Relaxed crystal structures

Mn12CP23 (P1), relaxed in r2SCAN:
{"group": "P1", "cell": {"a": 7.497, "b": 8.15, "c": 8.183, "alpha": 89.31, "beta": 99.36, "gamma": 81.13}, "sites": [["Mn", "1a", 0.0059, 0.0264, 0.0146], ["Mn", "1a", 0.3363, 0.8289, 0.1711], ["Mn", "1a", 0.6675, 0.6642, 0.3333], ["Mn", "1a", 0.0007, 0.4949, 0.4979], ["Mn", "1a", 0.335, 0.3295, 0.668], ["Mn", "1a", 0.6656, 0.1653, 0.831], ["Mn", "1a", 0.3163, 0.3195, 0.1689], ["Mn", "1a", 0.6717, 0.1659, 0.3313], ["Mn", "1a", 0.0026, -0.0007, 0.4985], ["Mn", "1a", 0.3362, 0.8297, 0.6695], ["Mn", "1a", 0.6712, 0.6645, 0.8356], ["Mn", "1a", 0.9979, 0.4775, 0.01], ["C", "1a", 0.0558, 0.2527, 0.1471], ["P", "1a", 0.4019, 0.0637, 0.3092], ["P", "1a", 0.7267, 0.9046, 0.4604], ["P", "1a", 0.052, 0.7508, 0.6334], ["P", "1a", 0.3935, 0.5636, 0.7999], ["P", "1a", 0.7086, 0.4061, 0.9646], ["P", "1a", 0.946, 0.7535, 0.8725], ["P", "1a", 0.6173, 0.9225, 0.7008], ["P", "1a", 0.2725, 0.0958, 0.5369], ["P", "1a", 0.9579, 0.2453, 0.3389], ["P", "1a", 0.6158, 0.4239, 0.2094], ["P", "1a", 0.2758, 0.5888, 0.0364], ["P", "1a", 0.3914, 0.1961, 0.9173], ["P", "1a", 0.7137, 0.0392, 0.0878], ["P", "1a", 0.0643, 0.8682, 0.2692], ["P", "1a", 0.3958, 0.6955, 0.4206], ["P", "1a", 0.7184, 0.5366, 0.5873], ["P", "1a", 0.0643, 0.3588, 0.755], ["P", "1a", 0.6134, 0.7946, 0.0799], ["P", "1a", 0.2859, 0.9604, 0.9191], ["P", "1a", 0.937, 0.1315, 0.7307], ["P", "1a", 0.612, 0.2948, 0.5764], ["P", "1a", 0.2849, 0.4596, 0.4204], ["P", "1a", 0.9373, 0.6376, 0.2455]]}

Mn12BP23 (P1), relaxed in r2SCAN:
{"group": "P1", "cell": {"a": 7.51, "b": 8.21, "c": 8.206, "alpha": 89.39, "beta": 99.56, "gamma": 80.69}, "sites": [["Mn", "1a", 0.004, 0.018, 0.01], ["Mn", "1a", 0.3378, 0.8543, 0.1794], ["Mn", "1a", 0.6685, 0.6872, 0.3427], ["Mn", "1a", 0.0016, 0.5175, 0.5094], ["Mn", "1a", 0.3349, 0.3527, 0.6769], ["Mn", "1a", 0.6677, 0.1869, 0.8426], ["Mn", "1a", 0.3347, 0.3558, 0.1776], ["Mn", "1a", 0.6681, 0.1874, 0.3419], ["Mn", "1a", 0.0021, 0.0173, 0.5104], ["Mn", "1a", 0.3359, 0.8542, 0.6771], ["Mn", "1a", 0.6713, 0.6829, 0.8438], ["Mn", "1a", 1.0092, 0.51, 0.0148], ["B", "1a", 0.0879, 0.3207, 0.2032], ["P", "1a", 0.3759, 0.1056, 0.3016], ["P", "1a", 0.728, 0.9236, 0.471], ["P", "1a", 0.0542, 0.7693, 0.6368], ["P", "1a", 0.3856, 0.5884, 0.8046], ["P", "1a", 0.7332, 0.419, 0.9829], ["P", "1a", 0.9533, 0.7634, 0.8733], ["P", "1a", 0.6132, 0.9478, 0.7066], ["P", "1a", 0.272, 0.1188, 0.5456], ["P", "1a", 0.9548, 0.265, 0.3706], ["P", "1a", 0.6097, 0.4514, 0.2137], ["P", "1a", 0.2878, 0.6087, 0.0495], ["P", "1a", 0.3886, 0.2296, 0.9347], ["P", "1a", 0.7163, 0.0576, 0.0925], ["P", "1a", 0.0664, 0.8865, 0.2788], ["P", "1a", 0.3952, 0.7198, 0.429], ["P", "1a", 0.7194, 0.5533, 0.5911], ["P", "1a", 0.0659, 0.3784, 0.7668], ["P", "1a", 0.613, 0.8198, 0.0937], ["P", "1a", 0.2918, 0.9864, 0.9286], ["P", "1a", 0.9398, 0.1507, 0.7418], ["P", "1a", 0.6081, 0.3183, 0.5919], ["P", "1a", 0.2876, 0.4784, 0.4222], ["P", "1a", 0.9397, 0.6562, 0.2532]]}

Mn12P23N (P1), relaxed in r2SCAN:
{"group": "P1", "cell": {"a": 7.517, "b": 8.119, "c": 8.156, "alpha": 89.24, "beta": 98.79, "gamma": 81.62}, "sites": [["Mn", "1a", 0.004, 0.018, 0.01], ["Mn", "1a", 0.3351, 0.8237, 0.1659], ["Mn", "1a", 0.6652, 0.6549, 0.3295], ["Mn", "1a", -0.0017, 0.4903, 0.4924], ["Mn", "1a", 0.3281, 0.326, 0.6609], ["Mn", "1a", 0.663, 0.1578, 0.8282], ["Mn", "1a", 0.2996, 0.3164, 0.1597], ["Mn", "1a", 0.6827, 0.1566, 0.3319], ["Mn", "1a", 0.0055, -0.009, 0.4937], ["Mn", "1a", 0.333, 0.8241, 0.664], ["Mn", "1a", 0.6672, 0.6595, 0.8312], ["Mn", "1a", 0.9873, 0.4694, 0.0063], ["N", "1a", 0.0504, 0.2501, 0.1478], ["P", "1a", 0.4008, 0.0554, 0.2996], ["P", "1a", 0.7335, 0.8959, 0.4637], ["P", "1a", 0.0498, 0.739, 0.625], ["P", "1a", 0.3871, 0.5595, 0.7944], ["P", "1a", 0.6975, 0.3952, 0.9529], ["P", "1a", 0.9433, 0.7438, 0.8689], ["P", "1a", 0.6142, 0.9208, 0.6996], ["P", "1a", 0.2725, 0.0907, 0.5299], ["P", "1a", 0.9674, 0.2445, 0.3385], ["P", "1a", 0.5982, 0.4146, 0.195], ["P", "1a", 0.2696, 0.59, 0.0338], ["P", "1a", 0.3867, 0.1911, 0.9094], ["P", "1a", 0.7141, 0.029, 0.0772], ["P", "1a", 0.0659, 0.8621, 0.2623], ["P", "1a", 0.3912, 0.6915, 0.4143], ["P", "1a", 0.722, 0.5252, 0.5861], ["P", "1a", 0.0564, 0.3541, 0.7455], ["P", "1a", 0.6079, 0.7884, 0.0755], ["P", "1a", 0.2801, 0.9537, 0.9151], ["P", "1a", 0.9341, 0.1227, 0.728], ["P", "1a", 0.6053, 0.2901, 0.5783], ["P", "1a", 0.2775, 0.4565, 0.4144], ["P", "1a", 0.9395, 0.6297, 0.2438]]}

CrMn11P23N (P1), relaxed in r2SCAN:
{"group": "P1", "cell": {"a": 7.534, "b": 8.134, "c": 8.177, "alpha": 89.3, "beta": 98.7, "gamma": 81.71}, "sites": [["Cr", "1a", 0.0041, 0.0147, 0.0053], ["Mn", "1a", 0.3338, 0.8225, 0.1656], ["Mn", "1a", 0.6652, 0.6563, 0.3298], ["Mn", "1a", 0.9994, 0.4863, 0.4909], ["Mn", "1a", 0.3309, 0.3245, 0.6623], ["Mn", "1a", 0.6599, 0.162, 0.8272], ["Mn", "1a", 0.3085, 0.3115, 0.1644], ["Mn", "1a", 0.6752, 0.1603, 0.3273], ["Mn", "1a", 0.0044, 0.9909, 0.4905], ["Mn", "1a", 0.3323, 0.8236, 0.6634], ["Mn", "1a", 0.663, 0.6621, 0.8292], ["Mn", "1a", 0.9933, 0.4685, 0.0079], ["N", "1a", 0.0533, 0.2472, 0.1453], ["P", "1a", 0.3986, 0.0523, 0.2999], ["P", "1a", 0.7295, 0.8917, 0.4609], ["P", "1a", 0.0595, 0.7395, 0.6299], ["P", "1a", 0.3754, 0.5671, 0.7874], ["P", "1a", 0.697, 0.4014, 0.9567], ["P", "1a", 0.9463, 0.7475, 0.8682], ["P", "1a", 0.6019, 0.9206, 0.6922], ["P", "1a", 0.2818, 0.083, 0.5367], ["P", "1a", 0.9702, 0.2381, 0.331], ["P", "1a", 0.6011, 0.4244, 0.1985], ["P", "1a", 0.275, 0.5874, 0.0356], ["P", "1a", 0.385, 0.1886, 0.9114], ["P", "1a", 0.7141, 0.029, 0.0778], ["P", "1a", 0.0663, 0.8567, 0.2557], ["P", "1a", 0.3888, 0.7001, 0.4226], ["P", "1a", 0.7172, 0.5283, 0.5777], ["P", "1a", 0.0613, 0.3526, 0.7494], ["P", "1a", 0.6035, 0.7922, 0.0807], ["P", "1a", 0.2836, 0.9467, 0.9048], ["P", "1a", 0.9348, 0.1264, 0.7299], ["P", "1a", 0.6067, 0.2916, 0.5777], ["P", "1a", 0.2839, 0.4569, 0.4158], ["P", "1a", 0.9307, 0.6313, 0.2399]]}

Mn11NiP23N (P1), relaxed in r2SCAN:
{"group": "P1", "cell": {"a": 7.475, "b": 8.184, "c": 8.155, "alpha": 88.77, "beta": 99, "gamma": 80.97}, "sites": [["Ni", "1a", 0.9986, 0.9741, 0.9855], ["Mn", "1a", 0.3337, 0.8228, 0.1625], ["Mn", "1a", 0.6645, 0.6569, 0.3313], ["Mn", "1a", 0.9992, 0.4887, 0.4981], ["Mn", "1a", 0.3337, 0.324, 0.6625], ["Mn", "1a", 0.6618, 0.158, 0.8301], ["Mn", "1a", 0.3093, 0.3162, 0.1677], ["Mn", "1a", 0.6757, 0.1615, 0.3248], ["Mn", "1a", 0.0036, 0.9935, 0.4886], ["Mn", "1a", 0.3333, 0.8243, 0.6634], ["Mn", "1a", 0.666, 0.6588, 0.8301], ["Mn", "1a", 0.9919, 0.4694, 0.0106], ["N", "1a", 0.0579, 0.2733, 0.1611], ["P", "1a", 0.3996, 0.0557, 0.2998], ["P", "1a", 0.7264, 0.8924, 0.4602], ["P", "1a", 0.0622, 0.7395, 0.6254], ["P", "1a", 0.3836, 0.5652, 0.7872], ["P", "1a", 0.6972, 0.4021, 0.9555], ["P", "1a", 0.9404, 0.7385, 0.8586], ["P", "1a", 0.6058, 0.9162, 0.6969], ["P", "1a", 0.2858, 0.083, 0.5371], ["P", "1a", 0.9689, 0.2459, 0.3382], ["P", "1a", 0.6021, 0.4266, 0.1992], ["P", "1a", 0.2723, 0.5838, 0.0302], ["P", "1a", 0.3814, 0.1888, 0.9136], ["P", "1a", 0.7259, 0.0216, 0.0801], ["P", "1a", 0.0583, 0.8621, 0.2488], ["P", "1a", 0.3909, 0.6989, 0.4255], ["P", "1a", 0.7177, 0.5287, 0.5854], ["P", "1a", 0.0644, 0.3468, 0.7555], ["P", "1a", 0.6114, 0.7861, 0.0764], ["P", "1a", 0.28, 0.9467, 0.9014], ["P", "1a", 0.9383, 0.1188, 0.7348], ["P", "1a", 0.6108, 0.291, 0.5779], ["P", "1a", 0.2825, 0.4602, 0.4166], ["P", "1a", 0.9336, 0.6318, 0.2434]]}

Mn11NiP23N (P1), relaxed in r2SCAN:
{"group": "P1", "cell": {"a": 7.556, "b": 8.069, "c": 8.151, "alpha": 89.38, "beta": 98.15, "gamma": 82.58}, "sites": [["Mn", "1a", 0.9986, 0.9741, 0.9855], ["Mn", "1a", 0.3268, 0.7788, 0.1417], ["Mn", "1a", 0.6504, 0.6165, 0.3037], ["Mn", "1a", 0.9752, 0.4467, 0.4624], ["Ni", "1a", 0.3325, 0.2763, 0.6421], ["Mn", "1a", 0.6646, 0.1156, 0.8082], ["Mn", "1a", 0.2934, 0.2714, 0.137], ["Mn", "1a", 0.6778, 0.1143, 0.3098], ["Mn", "1a", 0.0029, 0.9482, 0.4702], ["Mn", "1a", 0.3261, 0.7798, 0.6418], ["Mn", "1a", 0.6549, 0.6166, 0.8063], ["Mn", "1a", 0.9809, 0.4271, -0.0205], ["N", "1a", 0.0426, 0.2024, 0.118], ["P", "1a", 0.3984, 0.0156, 0.2784], ["P", "1a", 0.7282, 0.8532, 0.4419], ["P", "1a", 0.0496, 0.697, 0.607], ["P", "1a", 0.38, 0.5253, 0.7703], ["P", "1a", 0.6891, 0.3591, 0.9281], ["P", "1a", 0.9279, 0.7024, 0.8436], ["P", "1a", 0.6054, 0.8753, 0.6794], ["P", "1a", 0.2749, 0.0344, 0.5102], ["P", "1a", 0.9638, 0.1932, 0.3085], ["P", "1a", 0.5933, 0.3712, 0.1737], ["P", "1a", 0.2591, 0.5393, 0.0075], ["P", "1a", 0.3891, 0.1448, 0.8936], ["P", "1a", 0.7082, -0.0142, 0.0562], ["P", "1a", 0.0585, 0.816, 0.2387], ["P", "1a", 0.3832, 0.6497, 0.4006], ["P", "1a", 0.7003, 0.4938, 0.5661], ["P", "1a", 0.0553, 0.3116, 0.7241], ["P", "1a", 0.6004, 0.7421, 0.0436], ["P", "1a", 0.2733, 0.9088, 0.8832], ["P", "1a", 0.9341, 0.079, 0.7043], ["P", "1a", 0.61, 0.2445, 0.5576], ["P", "1a", 0.2658, 0.4109, 0.3919], ["P", "1a", 0.9188, 0.5911, 0.2117]]}

WMn11P23N (P1), relaxed in r2SCAN:
{"group": "P1", "cell": {"a": 7.512, "b": 8.128, "c": 8.169, "alpha": 89.14, "beta": 98.6, "gamma": 81.54}, "sites": [["W", "1a", 0.0084, 0.048, 0.0227], ["Mn", "1a", 0.3328, 0.825, 0.1646], ["Mn", "1a", 0.6675, 0.656, 0.3297], ["Mn", "1a", 0.9994, 0.4895, 0.494], ["Mn", "1a", 0.328, 0.3253, 0.6618], ["Mn", "1a", 0.6634, 0.1578, 0.8277], ["Mn", "1a", 0.3141, 0.3136, 0.1669], ["Mn", "1a", 0.6757, 0.1603, 0.3282], ["Mn", "1a", 0.0022, 0.9909, 0.4928], ["Mn", "1a", 0.3296, 0.8236, 0.6624], ["Mn", "1a", 0.6632, 0.6609, 0.8278], ["Mn", "1a", 0.9929, 0.4729, 0.0076], ["N", "1a", 0.0528, 0.2518, 0.1565], ["P", "1a", 0.4039, 0.0501, 0.3033], ["P", "1a", 0.7315, 0.8918, 0.4601], ["P", "1a", 0.0527, 0.7372, 0.6285], ["P", "1a", 0.3738, 0.5639, 0.7888], ["P", "1a", 0.6978, 0.3966, 0.9526], ["P", "1a", 0.9488, 0.7495, 0.8733], ["P", "1a", 0.6019, 0.9235, 0.6923], ["P", "1a", 0.2751, 0.0854, 0.5343], ["P", "1a", 0.9659, 0.2452, 0.35], ["P", "1a", 0.6071, 0.4223, 0.198], ["P", "1a", 0.2728, 0.5891, 0.0354], ["P", "1a", 0.3846, 0.1908, 0.909], ["P", "1a", 0.7073, 0.0283, 0.0741], ["P", "1a", 0.0685, 0.8571, 0.2642], ["P", "1a", 0.3938, 0.6953, 0.419], ["P", "1a", 0.7222, 0.5246, 0.5777], ["P", "1a", 0.0557, 0.3531, 0.7466], ["P", "1a", 0.6066, 0.7879, 0.0818], ["P", "1a", 0.2841, 0.9459, 0.9091], ["P", "1a", 0.9298, 0.1202, 0.7232], ["P", "1a", 0.6034, 0.2916, 0.5785], ["P", "1a", 0.2772, 0.46, 0.4161], ["P", "1a", 0.9382, 0.6279, 0.2451]]}

Mn11CoP23N (P1), relaxed in r2SCAN:
{"group": "P1", "cell": {"a": 7.492, "b": 8.097, "c": 8.14, "alpha": 89.35, "beta": 98.8, "gamma": 81.68}, "sites": [["Mn", "1a", 0.004, 0.018, 0.01], ["Mn", "1a", 0.333, 0.823, 0.1677], ["Mn", "1a", 0.6596, 0.6608, 0.3311], ["Mn", "1a", 0.9918, 0.4905, 0.4917], ["Co", "1a", 0.3397, 0.3199, 0.6686], ["Mn", "1a", 0.665, 0.1613, 0.832], ["Mn", "1a", 0.3085, 0.3104, 0.1689], ["Mn", "1a", 0.6741, 0.1584, 0.3286], ["Mn", "1a", 0.0045, 0.9952, 0.4959], ["Mn", "1a", 0.332, 0.8238, 0.6681], ["Mn", "1a", 0.6631, 0.661, 0.8315], ["Mn", "1a", 0.9927, 0.4713, 0.0081], ["N", "1a", 0.0518, 0.2481, 0.1482], ["P", "1a", 0.4054, 0.0511, 0.3038], ["P", "1a", 0.7268, 0.9005, 0.4676], ["P", "1a", 0.0591, 0.7421, 0.6356], ["P", "1a", 0.386, 0.5663, 0.7947], ["P", "1a", 0.6958, 0.4017, 0.9543], ["P", "1a", 0.9366, 0.7496, 0.8694], ["P", "1a", 0.6075, 0.9214, 0.7049], ["P", "1a", 0.2845, 0.0799, 0.5392], ["P", "1a", 0.9586, 0.2418, 0.3314], ["P", "1a", 0.6036, 0.4172, 0.2006], ["P", "1a", 0.2747, 0.5862, 0.039], ["P", "1a", 0.39, 0.1875, 0.9157], ["P", "1a", 0.7149, 0.0324, 0.0836], ["P", "1a", 0.0651, 0.8603, 0.259], ["P", "1a", 0.3877, 0.6986, 0.4278], ["P", "1a", 0.7088, 0.5328, 0.5871], ["P", "1a", 0.0645, 0.3539, 0.753], ["P", "1a", 0.6061, 0.7897, 0.0747], ["P", "1a", 0.2814, 0.9474, 0.9078], ["P", "1a", 0.9363, 0.1269, 0.7362], ["P", "1a", 0.6133, 0.2865, 0.5769], ["P", "1a", 0.2815, 0.4548, 0.4205], ["P", "1a", 0.9282, 0.636, 0.2388]]}

Mn12P23S (P1), relaxed in r2SCAN:
{"group": "P1", "cell": {"a": 7.508, "b": 8.18, "c": 8.212, "alpha": 89.45, "beta": 99.47, "gamma": 80.67}, "sites": [["Mn", "1a", 0.0059, 0.0264, 0.0146], ["Mn", "1a", 0.34, 0.8552, 0.1782], ["Mn", "1a", 0.6714, 0.6886, 0.3442], ["Mn", "1a", 0.0036, 0.5242, 0.5126], ["Mn", "1a", 0.337, 0.3559, 0.676], ["Mn", "1a", 0.6714, 0.1898, 0.8434], ["Mn", "1a", 0.3383, 0.3511, 0.1805], ["Mn", "1a", 0.6743, 0.189, 0.3446], ["Mn", "1a", 0.0045, 0.0256, 0.5102], ["Mn", "1a", 0.337, 0.8565, 0.6783], ["Mn", "1a", 0.6691, 0.6914, 0.8442], ["Mn", "1a", 1.0011, 0.5218, 0.0112], ["S", "1a", 0.059, 0.2666, 0.1482], ["P", "1a", 0.4109, 0.0838, 0.3153], ["P", "1a", 0.7265, 0.9341, 0.4731], ["P", "1a", 0.05, 0.7703, 0.6404], ["P", "1a", 0.3955, 0.5887, 0.8097], ["P", "1a", 0.7063, 0.4374, 0.9675], ["P", "1a", 0.9424, 0.7896, 0.8784], ["P", "1a", 0.6233, 0.946, 0.7152], ["P", "1a", 0.2804, 0.1213, 0.5441], ["P", "1a", 0.9406, 0.2815, 0.3916], ["P", "1a", 0.6235, 0.4414, 0.2176], ["P", "1a", 0.2864, 0.6204, 0.0489], ["P", "1a", 0.3961, 0.2221, 0.9254], ["P", "1a", 0.7264, 0.0622, 0.1054], ["P", "1a", 0.0668, 0.8932, 0.2682], ["P", "1a", 0.3953, 0.7227, 0.4266], ["P", "1a", 0.7259, 0.5564, 0.6017], ["P", "1a", 0.066, 0.3876, 0.7622], ["P", "1a", 0.6136, 0.8232, 0.0882], ["P", "1a", 0.2822, 0.9889, 0.9301], ["P", "1a", 0.9476, 0.1552, 0.756], ["P", "1a", 0.6132, 0.3169, 0.5835], ["P", "1a", 0.2817, 0.4893, 0.4304], ["P", "1a", 0.9466, 0.6606, 0.2614]]}
